Relaxed surfaces of AlRh5In4 (P2/m)

Miller indices refer to the conventional cell with roughly a = 4.5 Å, b = 3.1 Å, c = 11.4 Å, beta = 98.0°. A slab's termination, or an adsorbate's site, needn't be the most stable one. Unless it was free, the lattice is the bulk crystal's, which may come from another functional.

A (001) slab (1 Al, 4 In and 5 Rh atoms), relaxed in RPBE with the first 2 atoms held:
10
Lattice="3.1527 0 0 0 4.6097 0 0 0 23.5613" pbc="T T F"
Rh 1.576 0.038 11.506
In 0 2.36 11.699
In 0 2.347 7.017
Rh 1.576 0.042 7.474
Al 0 0.049 9.437
Rh 1.576 2.345 9.443
In 0 0.056 13.948
Rh 1.576 2.362 13.981
Rh 1.576 0.074 16.159
In 0 2.378 16.548

A (001) slab with H added as an adsorbate (2 Al, 1 H, 8 In and 10 Rh atoms), relaxed in RPBE with the first 12 atoms held:
21
Lattice="3.1527 4.6097 0 -3.1527 4.6097 0 0 0 23.5613" pbc="T T F"
In 0 2.347 5.767
In 0 6.957 5.767
Rh -1.576 4.652 6.224
Rh 1.576 4.652 6.224
Al 0 0.049 8.187
Rh -1.576 2.345 8.193
Rh 1.576 2.345 8.193
Al 0 4.658 8.187
Rh -1.576 4.648 10.256
Rh 1.576 4.648 10.256
In 0 2.36 10.449
In 0 6.969 10.449
In 0 0.054 12.684
Rh -1.576 2.359 12.73
Rh 1.576 2.359 12.73
In 0 4.665 12.716
Rh -1.665 4.665 14.975
Rh 1.665 4.665 14.975
In 0 2.46 15.276
In 0 6.871 15.277
H 0 0.062 15.987

A (001) slab with H added as an adsorbate (2 Al, 1 H, 8 In and 10 Rh atoms), relaxed in RPBE with the first 12 atoms held:
21
Lattice="3.1527 4.6097 0 -3.1527 4.6097 0 0 0 23.5613" pbc="T T F"
In 0 2.347 5.767
In 0 6.957 5.767
Rh -1.576 4.652 6.224
Rh 1.576 4.652 6.224
Al 0 0.049 8.187
Rh -1.576 2.345 8.193
Rh 1.576 2.345 8.193
Al 0 4.658 8.187
Rh -1.576 4.648 10.256
Rh 1.576 4.648 10.256
In 0 2.36 10.449
In 0 6.969 10.449
In 0.011 0.05 12.698
Rh -1.576 2.33 12.727
Rh 1.576 2.375 12.727
In -0.011 4.66 12.698
Rh -1.576 4.676 14.901
Rh 1.576 4.681 15.021
In 0.001 2.371 15.273
In -0.001 6.981 15.273
H 1.576 4.574 16.609

A (001) slab with H added as an adsorbate (2 Al, 1 H, 8 In and 10 Rh atoms), relaxed in RPBE with the first 12 atoms held:
21
Lattice="3.1527 4.6097 0 -3.1527 4.6097 0 0 0 23.5613" pbc="T T F"
In 0 2.378 5.764
In 0 6.987 5.764
Rh -1.576 4.684 6.152
Rh 1.576 4.684 6.152
Rh -1.576 2.362 8.331
Rh 1.576 2.362 8.331
In 0 0.056 8.364
In 0 4.666 8.364
In 0 2.36 10.612
In 0 6.969 10.612
Rh -1.576 4.648 10.805
Rh 1.576 4.648 10.805
Al 0 0.048 12.852
Rh -1.575 2.348 12.872
Rh 1.575 2.348 12.872
Al 0 4.662 12.875
Rh -1.665 4.65 14.9
Rh 1.665 4.65 14.9
In 0 2.447 15.283
In 0 6.865 15.281
H 0 0.101 15.947
